Relaxed point defects in Sr3SiO5 (I4/mcm)

Each is one defect in a periodic cell, named by the atoms that it adds and removes. Nearby atoms may have rearranged, and its site needn't be the most stable one. Unless it was free, the lattice is the bulk crystal's, which may come from another functional.

O in place of one Sr atom (O41Si8Sr23, charge -3, atomic moments summing to 0.9 μB), loosely relaxed in r2SCAN:
72
Lattice="-6.8675 -6.8675 0 6.8675 -6.8675 0 0 0 10.8158" pbc="T T T"
O -0.009 -6.873 0.105
Sr -1.222 -11.761 0.228
Sr 4.891 -8.077 0.238
Sr -4.89 -5.656 0.221
Sr 1.209 -1.979 0.233
O -0.005 -0.017 1.518
O -0.972 -9.483 1.613
O 2.597 -7.828 1.616
O -2.613 -5.903 1.618
O 0.955 -4.271 1.616
O 1.142 -10.893 1.845
O -4.022 -8.02 1.846
O 4.018 -5.721 1.853
O -1.157 -2.856 1.851
Sr 3.423 -10.305 2.715
Si 0.013 -10.143 2.737
Si -3.276 -6.889 2.739
Sr -0.005 -6.869 2.654
Si 3.265 -6.851 2.741
Si -0.024 -3.604 2.74
Sr 3.428 -3.437 2.699
O 0.762 -9.052 3.698
O -2.188 -7.638 3.703
O 2.181 -6.101 3.709
O -0.77 -4.688 3.71
O -0.853 -11.018 3.793
O 4.141 -7.722 3.791
O -4.155 -6.027 3.793
O 0.846 -2.724 3.787
O 3.424 -10.308 5.244
O 3.431 -3.438 5.232
Sr -1.258 -2.115 5.249
Sr 1.239 -11.641 5.254
Sr -4.772 -8.124 5.252
Sr 4.761 -5.623 5.256
Sr -1.255 -9.029 5.491
Sr 2.148 -8.125 5.489
Sr -2.165 -5.622 5.49
Sr 1.243 -4.711 5.496
O -0.008 -0.012 5.532
O -0.004 -6.87 5.837
O 0.959 -9.709 6.993
O -2.837 -7.838 6.994
O 2.831 -5.886 7.006
O -0.999 -4.042 7.013
O -1.048 -11.307 7.249
O 4.4 -7.92 7.231
O -4.435 -5.83 7.243
O 1.033 -2.468 7.228
Sr -0.023 -0.026 7.963
Si -0.045 -10.346 8.116
Sr 3.412 -10.308 8.131
Si 3.459 -6.911 8.114
Si -3.486 -6.84 8.115
Si 0.024 -3.403 8.117
Sr 3.427 -3.432 8.113
Sr -0.021 -6.872 8.245
O -0.923 -9.19 8.871
O 2.291 -7.776 8.863
O -2.336 -5.974 8.892
O 0.883 -4.561 8.886
O 0.78 -11.092 9.301
O -4.249 -7.67 9.285
O 4.23 -6.116 9.303
O -0.775 -2.617 9.295
O 0.004 -13.725 10.222
O 3.432 -10.297 10.648
O 3.428 -3.444 10.632
Sr 1.285 -9.053 10.773
Sr -2.198 -8.161 10.775
Sr 2.181 -5.584 10.773
Sr -1.297 -4.682 10.771

O in place of one Si atom (O41Si7Sr24, charge -2), loosely relaxed in r2SCAN:
72
Lattice="-6.8675 -6.8675 0 6.8675 -6.8675 0 0 0 10.8158" pbc="T T T"
Sr 2.145 -5.594 0.024
Sr 4.743 -8.152 0.06
Sr -1.263 -4.741 0.062
Sr 1.264 -2.137 0.082
O -3.448 -10.252 0.319
O -3.402 -3.48 0.293
O -0.637 -9.144 1.336
O 0.752 -11.113 1.465
O 2.454 -7.676 1.684
O -4.597 -7.472 1.688
O -2.303 -6.259 1.67
O 4.417 -6.059 1.697
O 0.651 -4.579 1.708
O -0.638 -2.314 1.743
O -0.442 -10.424 2.019
Si -3.434 -6.881 2.659
Si 3.434 -6.875 2.721
Si 0.018 -3.454 2.717
Sr -0.13 -13.459 2.798
Sr 3.137 -10.153 2.831
Sr 0.132 -7.136 2.781
Sr -3.201 -10.497 2.852
O -2.725 -8.004 3.624
O 4.252 -7.883 3.699
O 2.601 -5.888 3.711
O -4.128 -5.773 3.652
O -1.1 -4.093 3.723
O 1.176 -2.838 3.689
O 1.098 -9.282 3.93
O -1.109 -11.397 4.02
Sr -1.147 -9.162 5.242
O -0.063 -6.799 5.246
O 0.067 -0.133 5.227
Sr 1.14 -11.49 5.252
Sr -4.656 -8.178 5.356
Sr -2.207 -5.578 5.368
Sr 1.238 -4.706 5.422
Sr -1.254 -2.187 5.408
Sr 2.212 -8.124 5.517
Sr 4.629 -5.662 5.561
O 3.406 -3.477 5.729
O -3.408 -3.419 5.727
O -0.68 -11.432 7.142
O -2.428 -7.658 7.09
O -4.483 -6.081 7.07
O 0.76 -2.403 7.132
O 0.709 -9.207 7.153
O 4.531 -7.627 7.206
O 2.343 -6.155 7.193
O -0.762 -4.486 7.161
Sr -6.795 -6.89 7.991
Sr -0.079 -6.877 7.952
Si -0.003 -10.315 8.102
Si -3.462 -6.861 8.064
Si 0.007 -3.436 8.148
Si 3.444 -6.872 8.164
Sr -3.393 -3.459 8.162
Sr 3.387 -3.397 8.155
O 1.092 -11.007 9.097
O -1.127 -9.612 9.053
O -4.25 -7.883 9.076
O -2.691 -5.835 9.082
O 4.118 -5.743 9.118
O 1.082 -4.146 9.144
O -1.054 -2.707 9.149
O 2.791 -7.97 9.159
O 0.02 -6.885 10.427
O -0.031 -13.699 10.498
Sr 1.326 -9.037 10.743
Sr -2.201 -8.098 10.703
Sr -1.283 -11.538 10.753
Sr -4.72 -5.602 10.776

O in place of one Si atom (O41Si7Sr24, charge -4), loosely relaxed in r2SCAN:
72
Lattice="-6.8675 -6.8675 0 6.8675 -6.8675 0 0 0 10.8158" pbc="T T T"
Sr -2.203 -8.129 0.02
Sr 4.763 -8.141 0.088
Sr -1.242 -4.757 0.05
O -3.324 -3.453 0.127
Sr 1.275 -2.164 0.074
Sr -1.202 -11.447 0.198
O 3.33 -3.48 0.172
O 0.949 -11.304 1.35
O -0.434 -8.735 1.354
O 2.47 -7.681 1.635
O -4.472 -7.563 1.7
O -2.32 -6.143 1.735
O 0.706 -4.622 1.708
O -0.658 -2.431 1.736
O 4.446 -6.079 1.776
O -1.518 -9.466 1.968
Sr 2.783 -10.23 2.623
Sr 0.036 -13.196 2.733
Si 3.424 -6.926 2.729
Si -3.444 -6.805 2.707
Si 0.062 -3.506 2.724
Sr 3.55 -3.656 2.83
Sr 0.16 -6.997 2.852
O -4.256 -5.703 3.623
O 4.166 -7.961 3.722
O 2.574 -5.938 3.717
O 1.23 -2.842 3.651
O -2.756 -7.742 3.848
O -0.938 -4.199 3.812
O -1.035 -11.408 4.019
O 1.082 -9.25 3.984
Sr -1.153 -9.175 5.06
O 0.063 -0.126 5.209
O -0.035 -6.784 5.322
Sr -1.278 -2.187 5.335
Sr 1.15 -11.475 5.358
Sr -4.684 -8.193 5.383
Sr -2.228 -5.598 5.382
Sr 4.654 -5.685 5.511
Sr 1.249 -4.71 5.47
Sr 2.224 -8.16 5.561
O 3.406 -3.503 5.703
O -3.408 -3.45 5.813
O 0.705 -2.431 7.047
O 0.588 -9.272 7.069
O -2.404 -7.737 7.095
O -4.466 -6.173 7.056
O -0.772 -11.495 7.222
O 4.577 -7.631 7.185
O 2.426 -6.135 7.214
O -0.783 -4.516 7.214
Sr -0.103 -6.938 7.92
Sr 0.05 -0.058 8.019
Si -0.015 -10.364 8.105
Si -3.442 -6.944 8.062
Si 0.029 -3.44 8.133
Sr -3.367 -10.343 8.213
Si 3.5 -6.904 8.177
Sr -3.3 -3.502 8.249
O 1.181 -11.04 8.974
O -4.249 -7.969 9.046
O 2.788 -8.037 9.087
O -2.671 -5.91 9.065
O 1.152 -4.114 9.083
O -1.034 -9.655 9.167
O 4.188 -5.858 9.213
O -0.973 -2.675 9.165
O 0.052 -6.798 10.306
O 6.853 -6.876 10.5
Sr 1.317 -9.124 10.705
Sr -4.696 -5.66 10.719
Sr 2.147 -5.639 10.778

O in place of one Si atom (O41Si7Sr24, charge -1, atomic moments summing to 0.9 μB), loosely relaxed in r2SCAN:
72
Lattice="-6.8675 -6.8675 0 6.8675 -6.8675 0 0 0 10.8158" pbc="T T T"
Sr 2.137 -5.591 0.039
Sr 1.265 -2.151 0.048
Sr 4.732 -8.158 0.054
Sr -1.268 -4.743 0.067
O -3.444 -10.264 0.331
O -3.416 -3.484 0.332
O -0.623 -9.158 1.446
O 0.684 -11.12 1.497
O 2.449 -7.655 1.698
O -4.571 -7.486 1.672
O -2.279 -6.265 1.695
O 4.486 -6.081 1.731
O 0.653 -4.553 1.715
O -0.628 -2.282 1.738
O -0.551 -10.498 1.94
Sr -0.042 -13.57 2.724
Sr 0.099 -7.072 2.743
Si -3.427 -6.88 2.665
Si 3.454 -6.869 2.723
Si 0.009 -3.429 2.717
Sr -3.274 -10.435 2.831
Sr 3.166 -10.174 2.837
O -2.749 -8 3.648
O -4.143 -5.768 3.635
O 4.209 -7.903 3.724
O 2.65 -5.845 3.703
O -1.119 -4.069 3.707
O 1.16 -2.802 3.694
O -0.979 -11.271 4.028
O 1.025 -9.366 3.952
O -0.049 -6.791 5.198
O 0.041 -0.094 5.174
Sr 1.186 -11.504 5.318
Sr -1.164 -9.091 5.302
Sr -4.667 -8.168 5.379
Sr -2.197 -5.573 5.371
Sr 1.256 -4.701 5.419
Sr -1.265 -2.181 5.414
Sr 2.185 -8.118 5.497
Sr 4.673 -5.647 5.519
O 3.44 -10.281 5.719
O 3.438 -3.477 5.706
O -2.395 -7.638 7.094
O -4.478 -6.09 7.084
O 0.759 -2.417 7.121
O -0.687 -11.447 7.172
O 0.692 -9.204 7.152
O 4.544 -7.58 7.171
O 2.344 -6.163 7.158
O -0.775 -4.495 7.154
Sr -6.792 -6.909 7.987
Sr -0.059 -6.861 7.985
Si -0.004 -10.312 8.113
Si -3.446 -6.868 8.071
Si 3.433 -6.88 8.142
Si -0.002 -3.447 8.139
Sr 3.39 -3.412 8.138
Sr -3.391 -3.471 8.154
O 1.101 -10.995 9.106
O -1.123 -9.613 9.076
O 2.78 -7.999 9.12
O -4.23 -7.912 9.063
O -2.696 -5.844 9.108
O 4.074 -5.761 9.129
O 1.07 -4.17 9.133
O -1.053 -2.701 9.139
O -0.015 -13.712 10.487
O 0.022 -6.901 10.475
Sr -1.298 -11.593 10.703
Sr -2.199 -8.111 10.722
Sr 1.323 -9.035 10.759
Sr -4.719 -5.599 10.771

O in place of one Si atom (O41Si7Sr24, charge -3, atomic moments summing to 0.9 μB), loosely relaxed in r2SCAN:
72
Lattice="-6.8675 -6.8675 0 6.8675 -6.8675 0 0 0 10.8158" pbc="T T T"
Sr 4.744 -8.126 0.047
Sr 1.255 -2.158 0.034
Sr -1.234 -4.729 0.058
O -3.329 -3.447 0.091
Sr -1.182 -11.475 0.196
O 3.383 -3.416 0.257
O 1.001 -11.336 1.387
O -0.611 -8.967 1.494
O 2.46 -7.71 1.661
O -4.496 -7.587 1.693
O -2.358 -6.142 1.693
O 4.442 -6.104 1.742
O 0.752 -4.545 1.744
O -0.693 -2.403 1.692
O -1.339 -9.898 2.233
Sr 0.074 -13.28 2.685
Sr 2.879 -10.273 2.651
Si 3.436 -6.933 2.723
Si -3.444 -6.836 2.684
Si -0.007 -3.46 2.719
Sr 0.164 -7.029 2.814
Sr 3.352 -3.599 2.822
O -2.72 -7.854 3.728
O 4.195 -7.94 3.734
O 2.582 -5.933 3.7
O -4.227 -5.782 3.672
O -1.051 -4.183 3.736
O 1.081 -2.754 3.717
O -0.982 -11.395 3.938
O 1.094 -9.285 3.961
Sr -1.142 -9.154 5.106
O 0.043 -0.056 5.234
Sr 1.197 -11.452 5.344
O -0.034 -6.782 5.285
Sr -4.678 -8.147 5.377
Sr -2.213 -5.6 5.378
Sr -1.26 -2.183 5.357
Sr 2.229 -8.146 5.54
Sr 4.656 -5.674 5.465
Sr 1.238 -4.705 5.451
O 3.403 -3.491 5.624
O -3.398 -3.449 5.806
O 0.636 -9.214 7.115
O -2.394 -7.747 7.067
O -4.446 -6.153 7.077
O 0.759 -2.402 7.09
O -0.803 -11.39 7.153
O 4.557 -7.609 7.192
O 2.425 -6.091 7.187
O -0.743 -4.495 7.17
Sr -6.827 -6.86 8.008
Sr -0.071 -6.906 7.977
Sr -3.369 -10.331 8.137
Si -0.025 -10.318 8.101
Si -3.407 -6.941 8.052
Si 0.042 -3.435 8.129
Si 3.479 -6.864 8.171
Sr -3.333 -3.472 8.241
O 1.128 -11.063 8.975
O -2.59 -5.92 9.038
O -4.194 -7.961 9.06
O 2.732 -7.961 9.108
O 1.131 -4.155 9.103
O -0.982 -2.683 9.146
O -1.049 -9.619 9.166
O 4.188 -5.809 9.19
O 0.032 -6.878 10.471
O -0.008 -0.011 10.496
Sr -4.675 -5.654 10.699
Sr 1.292 -9.155 10.785
Sr -2.21 -8.093 10.782
Sr 2.175 -5.63 10.813

Sr in place of one O atom (O39Si8Sr25, charge +2), loosely relaxed in r2SCAN:
72
Lattice="-6.8675 -6.8675 0 6.8675 -6.8675 0 0 0 10.8158" pbc="T T T"
Sr 1.256 -9.057 0.001
O -0.017 -6.872 0.038
Sr 2.196 -5.558 0.012
O -3.436 -3.471 0.006
Sr 4.737 -8.144 0.056
O 0.786 -11.328 1.6
O -1.135 -9.546 1.608
O 2.73 -7.584 1.643
O -2.565 -6.015 1.633
O -4.364 -7.873 1.711
O 4.485 -5.637 1.65
O 0.934 -4.354 1.724
O -0.957 -2.623 1.696
Sr -0.29 -6.711 2.504
Sr -3.26 -3.746 2.506
Sr 0.047 -13.643 2.632
Si -0.005 -10.254 2.603
Si 3.677 -6.604 2.611
Sr -3.396 -10.274 2.693
Si -3.462 -6.926 2.668
Si 0.002 -3.454 2.711
O 4.607 -7.545 3.553
O -4.333 -5.956 3.64
O -2.487 -7.741 3.681
O 2.708 -5.816 3.656
O -0.937 -4.431 3.653
O -0.779 -11.114 3.813
Sr 1.976 -8.307 3.794
O 0.84 -2.536 3.752
O 3.196 -9.946 5.062
O 0.302 -7.097 5.157
Sr -1.283 -2.107 5.346
Sr 1.26 -11.641 5.351
O -3.451 -10.271 5.387
Sr -1.331 -9.085 5.372
Sr -4.725 -8.145 5.42
Sr -2.16 -5.674 5.368
Sr 1.314 -4.719 5.373
O -6.826 -6.866 5.525
Sr 4.713 -5.598 5.461
Sr 2.101 -8.178 6.468
O 0.593 -9.764 6.849
O -4.148 -5.789 7.033
O -1.021 -4.383 7.041
O -2.427 -7.704 7.095
O 0.878 -2.615 7.099
O 4.466 -7.66 7.207
O 2.667 -5.807 7.25
O -1.225 -11.436 7.577
Si -3.405 -6.818 8.057
Si -0.08 -3.506 8.061
Sr 3.325 -3.412 8.069
Sr -0.038 -0.085 8.127
Si -0.103 -10.417 8.156
Si 3.51 -6.811 8.236
Sr -3.366 -3.605 8.337
Sr -0.169 -6.821 8.366
O 2.403 -7.892 8.868
O -4.424 -7.722 8.943
O 0.996 -11.19 9.084
O -0.761 -9.272 9.118
O 0.757 -4.476 9.074
O -0.991 -2.602 9.075
O -2.519 -5.977 9.155
O 4.252 -6.153 9.47
O 3.355 -3.398 10.582
Sr -1.223 -11.503 10.695
Sr -2.263 -8.183 10.761
Sr -4.742 -5.695 10.774
Sr -1.215 -4.661 10.797
Sr 1.216 -2.219 10.758
O 0.018 -0.074 10.795

Sr in place of one O atom (O39Si8Sr25, charge +4), loosely relaxed in r2SCAN:
72
Lattice="-6.8675 -6.8675 0 6.8675 -6.8675 0 0 0 10.8158" pbc="T T T"
Sr -1.442 -11.252 0.087
Sr 4.383 -8.308 0.094
Sr -4.387 -5.431 0.093
Sr 1.445 -2.487 0.08
O 0.672 -11.451 1.619
O -4.579 -7.554 1.618
O 4.58 -6.19 1.617
O -0.66 -2.271 1.614
O -0.836 -9.329 1.667
O 2.453 -7.686 1.667
O -2.455 -6.052 1.668
O 0.828 -4.405 1.665
Sr -0.001 -6.869 2.628
Si -0.025 -10.356 2.659
Si -3.487 -6.855 2.66
Si 3.486 -6.883 2.66
Si 0.021 -3.374 2.657
Sr -3.432 -10.301 2.897
Sr 3.428 -10.304 2.888
Sr -6.866 -6.866 2.928
O 1.023 -9.533 3.611
O -2.667 -7.896 3.623
O 2.67 -5.836 3.619
O -1.035 -4.194 3.603
O -1.011 -11.134 3.7
O 4.259 -7.883 3.692
O -4.267 -5.86 3.692
O 1.013 -2.609 3.702
O 0 -0.002 5.263
Sr 1.249 -11.482 5.362
Sr -1.273 -9.06 5.448
Sr -4.614 -8.122 5.367
Sr 2.189 -8.143 5.441
Sr -2.191 -5.594 5.437
Sr 4.615 -5.617 5.366
Sr 1.276 -4.677 5.447
O -3.436 -3.436 5.41
O 3.435 -3.435 5.411
Sr -1.254 -2.253 5.358
O -0.001 -6.865 5.527
O -0.967 -11.241 7.074
O 4.369 -7.836 7.068
O -4.371 -5.905 7.065
O 0.966 -2.5 7.073
O 1.06 -9.645 7.283
O -2.771 -7.926 7.293
O 2.773 -5.812 7.293
O -1.062 -4.093 7.279
Sr -0.001 -0.002 7.542
Sr 3.431 -10.301 7.968
Sr 3.435 -3.435 7.976
Si -0.028 -10.482 8.175
Sr 0.001 -6.87 8.156
Si 3.614 -6.904 8.177
Si -3.615 -6.835 8.174
Si 0.026 -3.259 8.173
O -0.854 -9.447 9.139
O 2.583 -7.735 9.141
O -2.586 -5.999 9.138
O 0.849 -4.297 9.136
O 0.6 -11.608 9.239
O -4.742 -7.462 9.236
O 4.743 -6.278 9.238
O -0.603 -2.134 9.237
Sr -0.001 -0.007 10.404
O -0.004 -6.87 10.736
O 3.433 -3.44 10.734
Sr 1.171 -9.037 10.783
Sr -2.17 -8.046 10.773
Sr 2.164 -5.696 10.776
Sr -1.176 -4.702 10.785
O -3.434 -3.436 10.796

Sr in place of one O atom (O39Si8Sr25, charge -2), loosely relaxed in r2SCAN:
72
Lattice="-6.8675 -6.8675 0 6.8675 -6.8675 0 0 0 10.8158" pbc="T T T"
Sr -1.231 -11.483 0.035
Sr 1.237 -2.23 0.013
Sr 1.274 -9.023 0.066
Sr 4.727 -8.207 0.112
O 0.008 -6.833 0.087
O -0.042 -0.151 0.289
O 0.788 -11.364 1.503
O 2.769 -7.449 1.471
O -2.516 -6.125 1.621
O -0.987 -9.47 1.666
O -4.212 -8.018 1.733
O 4.126 -5.33 1.688
O 1.091 -4.196 1.71
O -1.146 -2.92 1.685
Sr -3.58 -4.05 2.341
Sr -0.076 -6.903 2.569
Si 3.539 -6.511 2.58
Sr 0.115 -13.486 2.728
Si 0.283 -10.173 2.726
Si -3.378 -7.013 2.69
Si -0.017 -3.509 2.697
Sr -3.244 -10.156 2.78
O 4.724 -7.313 3.361
Sr 2.519 -8.74 3.583
O -4.357 -6.13 3.648
O -0.814 -11.128 3.744
O -0.695 -4.608 3.711
O 0.654 -2.391 3.682
O -2.391 -7.738 3.75
O 2.487 -6.081 3.77
O 3.365 -3.388 5.232
O 3.43 -10.254 5.348
Sr 4.713 -5.564 5.346
Sr -1.372 -2.09 5.254
Sr 1.264 -11.514 5.371
Sr -1.23 -9.056 5.432
Sr -4.755 -8.114 5.389
Sr -2.183 -5.588 5.431
Sr 1.245 -4.676 5.404
O 0.008 -13.717 5.615
O -0.1 -6.732 5.983
Sr 1.931 -7.925 6.108
O -2.724 -7.95 7.143
O -4.153 -5.8 7.082
O -1.17 -4.097 7.101
O 0.973 -2.659 7.089
O -1.198 -11.061 7.162
O 1.027 -9.749 7.201
O 4.369 -7.785 7.166
O 2.818 -5.714 7.167
Sr -3.438 -3.444 8.021
Sr 3.374 -3.376 7.971
Sr 6.754 -6.961 8.111
Si -3.504 -6.887 8.094
Si -0.071 -3.423 8.081
Si -0.076 -10.436 8.157
Si 3.514 -6.812 8.164
Sr -0.153 -6.892 8.384
O 2.334 -7.674 8.893
O -4.625 -7.626 9.018
O 0.68 -4.518 9.029
O 0.616 -11.587 9.063
O -2.485 -6.166 9.149
O -0.789 -2.421 9.15
O -0.723 -9.342 9.175
O 4.445 -6.174 9.314
O -3.487 -10.223 10.39
O -3.5 -3.536 10.577
Sr -4.811 -5.724 10.705
Sr 2.214 -5.518 10.743
Sr -2.184 -8.207 10.812
Sr -1.282 -4.726 10.764

Sr in place of one O atom (O39Si8Sr25, charge -4), loosely relaxed in r2SCAN:
72
Lattice="-6.8675 -6.8675 0 6.8675 -6.8675 0 0 0 10.8158" pbc="T T T"
Sr 2.187 -5.638 0.001
Sr -4.644 -5.375 0.007
Sr 1.489 -2.239 0.009
O -3.432 -3.448 0.055
O 3.421 -3.449 0.062
O -0.91 -9.394 1.712
O 2.533 -7.74 1.674
O -2.525 -5.952 1.721
O 0.919 -4.366 1.732
O -3.951 -8.136 1.834
O -1.222 -2.878 1.818
O 1.277 -10.818 1.856
O 4.052 -5.612 1.927
Sr -3.402 -10.292 2.722
Si 0.073 -10.207 2.727
Si -3.363 -6.932 2.72
Si 3.356 -6.816 2.733
Si -0.051 -3.51 2.723
Sr -3.405 -3.425 2.711
Sr -0.006 -6.861 2.828
Sr 6.81 -6.857 2.856
O -0.775 -11.201 3.723
O 4.319 -7.723 3.707
O -4.372 -6.087 3.701
O 0.804 -2.51 3.702
O 0.781 -9.186 3.796
O -2.359 -7.644 3.808
O 2.343 -6.109 3.81
O -0.797 -4.492 3.807
Sr 1.266 -11.566 5.383
Sr -1.199 -9.039 5.419
Sr -4.698 -8.133 5.385
Sr 2.176 -8.073 5.427
O -0.005 -6.861 5.397
O 6.857 -6.872 5.359
Sr -2.182 -5.67 5.416
Sr 4.691 -5.6 5.378
Sr 1.199 -4.692 5.413
O -3.437 -3.445 5.433
O 3.436 -3.436 5.419
Sr -1.268 -2.184 5.393
O 0.759 -9.218 7.026
O -2.353 -7.621 7.021
O 2.339 -6.096 7.029
O -0.762 -4.531 7.031
O -0.748 -11.264 7.065
O 4.377 -7.626 7.063
O -4.399 -6.111 7.082
O 0.762 -2.493 7.066
Sr 6.845 -6.866 7.867
Sr -0.006 -6.868 8.005
Si 0.055 -10.257 8.09
Si -3.396 -6.935 8.094
Si 3.38 -6.806 8.082
Sr -3.442 -3.463 8.069
Si -0.058 -3.488 8.089
Sr 3.42 -3.448 8.064
O 1.274 -10.798 8.995
O -3.948 -8.168 8.97
O 3.977 -5.597 8.963
O -1.283 -2.913 8.964
O -0.975 -9.465 9.076
O 2.592 -7.817 9.088
O -2.602 -5.924 9.1
O 0.951 -4.277 9.098
O 0 -6.868 10.721
Sr 6.847 -6.874 10.748
Sr -1.492 -11.481 10.811
Sr 1.233 -9.028 10.809
Sr 4.61 -8.379 10.79
Sr -2.172 -8.104 10.805
Sr -1.232 -4.71 10.805

Sr in place of one O atom (O39Si8Sr25, charge +3, atomic moments summing to 0.4 μB), loosely relaxed in r2SCAN:
72
Lattice="-6.8675 -6.8675 0 6.8675 -6.8675 0 0 0 10.8158" pbc="T T T"
Sr -1.418 -11.297 0.195
Sr 4.425 -8.285 0.191
Sr -4.438 -5.451 0.183
Sr 1.418 -2.441 0.18
O 0.985 -11.049 1.729
O -0.907 -9.279 1.688
O -4.194 -7.856 1.734
O 2.413 -7.782 1.69
O -2.426 -5.959 1.685
O 4.178 -5.887 1.724
O 0.914 -4.449 1.693
O -0.97 -2.671 1.723
Si -0.001 -10.188 2.713
Si -3.327 -6.868 2.712
Sr 0.001 -6.872 2.739
Si 3.32 -6.871 2.713
Si 0.003 -3.542 2.713
Sr 3.43 -10.301 2.829
Sr 3.435 -3.437 2.826
Sr 0.032 -0.031 2.814
O -0.946 -11.154 3.628
O 4.288 -7.814 3.627
O -4.301 -5.933 3.629
O 0.938 -2.574 3.638
O 0.845 -9.29 3.787
O -2.419 -7.707 3.783
O 2.419 -6.025 3.784
O -0.849 -4.445 3.777
O 6.862 -6.865 5.121
Sr 1.281 -11.463 5.288
O 3.432 -10.301 5.344
Sr -4.588 -8.152 5.296
Sr 4.595 -5.587 5.281
O 3.432 -3.433 5.342
Sr -1.286 -2.272 5.287
Sr -1.233 -9.051 5.507
Sr 2.176 -8.094 5.512
Sr -2.188 -5.635 5.507
Sr 1.237 -4.689 5.511
O -0.007 -6.865 5.71
O -0.9 -11.298 7.03
O 4.434 -7.767 7.035
O -4.431 -5.979 7.026
O 0.894 -2.434 7.032
O 1.06 -9.633 7.274
O -2.758 -7.931 7.281
Sr -6.863 -6.864 7.296
O 2.755 -5.817 7.268
O -1.052 -4.115 7.267
Sr 3.445 -3.446 8.049
Sr -3.432 -3.432 8.055
Si -0.016 -10.493 8.155
Si -3.623 -6.854 8.156
Sr 0.001 -6.864 8.175
Si 3.62 -6.884 8.155
Si 0.016 -3.249 8.153
O -0.912 -9.504 9.1
O 2.633 -7.785 9.097
O -2.633 -5.951 9.094
O 0.916 -4.238 9.096
O 0.675 -11.546 9.233
O -4.672 -7.544 9.239
O 4.66 -6.182 9.237
O -0.688 -2.209 9.235
Sr 6.855 -6.875 9.979
O -0.002 -6.864 10.683
O -3.434 -3.436 10.665
O 3.433 -3.433 10.668
Sr 1.173 -9.05 10.756
Sr -2.183 -8.047 10.758
Sr 2.186 -5.692 10.759
Sr -1.177 -4.683 10.76

Sr in place of one O atom (O39Si8Sr25, charge +1, atomic moments summing to 0.4 μB), loosely relaxed in r2SCAN:
72
Lattice="-6.8675 -6.8675 0 6.8675 -6.8675 0 0 0 10.8158" pbc="T T T"
Sr 1.263 -9.05 0.047
O -0.022 -6.86 0.036
Sr 2.198 -5.552 0.002
Sr 4.74 -8.147 0.057
O 0.81 -11.311 1.633
O -1.098 -9.507 1.638
O 2.767 -7.538 1.576
O -2.564 -6.028 1.638
O 4.493 -5.609 1.628
O -4.353 -7.887 1.7
O 0.941 -4.329 1.701
O -0.967 -2.629 1.7
Sr -0.292 -6.755 2.521
Sr -3.276 -3.765 2.512
Sr 0.032 -13.592 2.643
Si 3.681 -6.579 2.582
Sr -3.352 -10.278 2.712
Si 0.019 -10.234 2.667
Si -3.465 -6.941 2.668
Si 0.006 -3.455 2.707
O 4.621 -7.515 3.523
O -4.349 -5.979 3.632
O 2.706 -5.772 3.606
O -0.918 -4.446 3.643
O -2.498 -7.754 3.687
O -0.854 -11.195 3.757
Sr 2.038 -8.289 3.751
O 0.838 -2.533 3.75
O 3.28 -10.013 5.05
O 0.236 -7.014 5.208
Sr 1.263 -11.598 5.322
Sr -1.302 -2.103 5.328
O -3.442 -10.269 5.402
Sr -1.287 -9.088 5.363
Sr -4.722 -8.137 5.419
Sr -2.148 -5.665 5.371
Sr 1.314 -4.733 5.363
O -6.827 -6.855 5.544
Sr 4.7 -5.609 5.462
Sr 2.055 -8.212 6.406
O 0.572 -9.812 6.886
O -4.147 -5.784 7.035
O -2.435 -7.711 7.108
O -1.034 -4.364 7.054
O 0.883 -2.614 7.097
O 4.45 -7.689 7.202
O 2.655 -5.817 7.245
O -1.252 -11.46 7.64
Si -3.409 -6.812 8.061
Si -0.079 -3.497 8.062
Sr 3.327 -3.415 8.055
Sr -0.05 -0.079 8.123
Si -0.117 -10.44 8.192
Si 3.483 -6.841 8.22
Sr -3.376 -3.592 8.331
Sr -0.162 -6.828 8.361
O 2.372 -7.915 8.841
O -4.436 -7.709 8.948
O 0.986 -11.214 9.114
O -0.761 -9.28 9.143
O 0.757 -4.471 9.071
O -0.975 -2.586 9.083
O -2.52 -5.976 9.161
O 4.231 -6.182 9.459
O 3.365 -3.391 10.568
Sr -1.222 -11.499 10.7
Sr -2.253 -8.183 10.767
Sr -4.741 -5.692 10.787
Sr -1.211 -4.664 10.804
O -3.426 -3.479 10.814
Sr 1.222 -2.215 10.764
O 0.02 -0.068 10.811
